Relaxed structures from a DFT study of the aqueous cleavage of the Ge-N bond of Ge(OH)3-NH2 (a cluster model of the oxidised surface of a nitride of Ge) by HCl; 3 further explicit waters, its parts already together

They can include metastable forms and fragments. Learned potentials proposed many of the starting structures.

The reactants' complex (1 Cl, 1 Ge, 12 H, 1 N and 6 O atoms, singlet), relaxed in B3LYP-D4 in a continuum of water:
21
pbc="F F F"
O 2.562 0.55 -2.507
Ge 1.349 0.18 -1.284
O -0.198 -0.196 -2.016
O 1.453 1.488 -0.128
N 1.92 -1.431 -0.355
Cl -0.082 -2.086 2.011
O -0.082 1.088 1.992
O -2.602 1.595 0.882
O -2.007 -0.91 -0.221
H 2.488 -0.005 -3.302
H -0.895 -0.472 -1.341
H 0.869 1.35 0.681
H 1.946 -2.238 -0.993
H 2.863 -1.316 0.038
H -1.479 -1.338 0.491
H -0.087 0.108 2.094
H -0.988 1.307 1.68
H -3.387 1.737 1.434
H -2.612 2.318 0.235
H 1.27 -1.672 0.438
H -2.301 -0.057 0.17

The products' complex (1 Cl, 1 Ge, 12 H, 1 N and 6 O atoms, singlet), relaxed in B3LYP-D4 in a continuum of water:
21
pbc="F F F"
O -1.597 0.243 0.544
Ge -0.415 1.373 -0.194
O 0.242 1.001 -1.838
O -0.085 2.994 0.507
N 0.852 -2.209 0.273
Cl -2.384 2.444 -1.391
O 0.276 -1.712 -2.432
O 0.553 0.089 3.411
O 0.957 0.536 0.712
H -2.49 0.449 0.226
H -0.31 1.431 -2.513
H -0.713 3.641 0.145
H 0.093 -2.639 0.812
H 0.616 -2.216 -0.748
H 0.962 -1.203 0.55
H 0.232 -0.738 -2.278
H 0.687 0.274 2.452
H 1.721 -2.725 0.442
H -0.614 -1.96 -2.725
H 1.822 0.94 0.542
H -0.406 -0.01 3.504

An intermediate (1 Cl, 1 Ge, 12 H, 1 N and 6 O atoms, singlet), relaxed in B3LYP-D4 in a continuum of water:
21
pbc="F F F"
O 0.617 -1.136 2.037
Ge 1.032 -0.429 0.444
O 0.306 -1.112 -1.034
O 2.268 0.862 0.311
N 2.517 -1.791 0.287
Cl -2.377 -0.066 -2.425
O -2.821 -0.03 0.667
O -0.724 2.406 -1.467
O -0.397 0.968 0.698
H -0.066 -0.63 2.504
H -0.525 -0.692 -1.354
H 1.892 1.75 0.413
H 3.021 -1.695 -0.601
H 3.204 -1.692 1.042
H 2.152 -2.749 0.329
H -2.837 -0.133 -0.317
H -0.475 1.605 -0.084
H -2.881 -0.933 1.017
H -1.28 3.192 -1.353
H -1.321 0.569 0.794
H -1.305 1.737 -1.906

An intermediate (1 Cl, 1 Ge, 12 H, 1 N and 6 O atoms, singlet), relaxed in B3LYP-D4 in a continuum of water:
21
pbc="F F F"
O 0.036 -0.753 1.809
Ge -1.332 0.053 0.959
O -1.053 1.58 0.035
O -2.949 -0.73 0.922
N -0.862 -0.983 -0.693
Cl -1.894 1.292 2.914
O 1.438 2.152 -1.025
O 1.834 -0.439 -1.72
O 2.327 -1.883 0.632
H 0.12 -0.443 2.725
H -1.285 2.352 0.577
H -3.498 -0.431 1.665
H -0.913 -1.991 -0.512
H -1.526 -0.781 -1.446
H 0.09 -0.784 -1.057
H 0.536 1.993 -0.66
H 1.542 -1.529 1.101
H 1.313 2.792 -1.742
H 2.01 -0.572 -2.663
H 2.281 -1.437 -0.239
H 1.787 0.541 -1.58
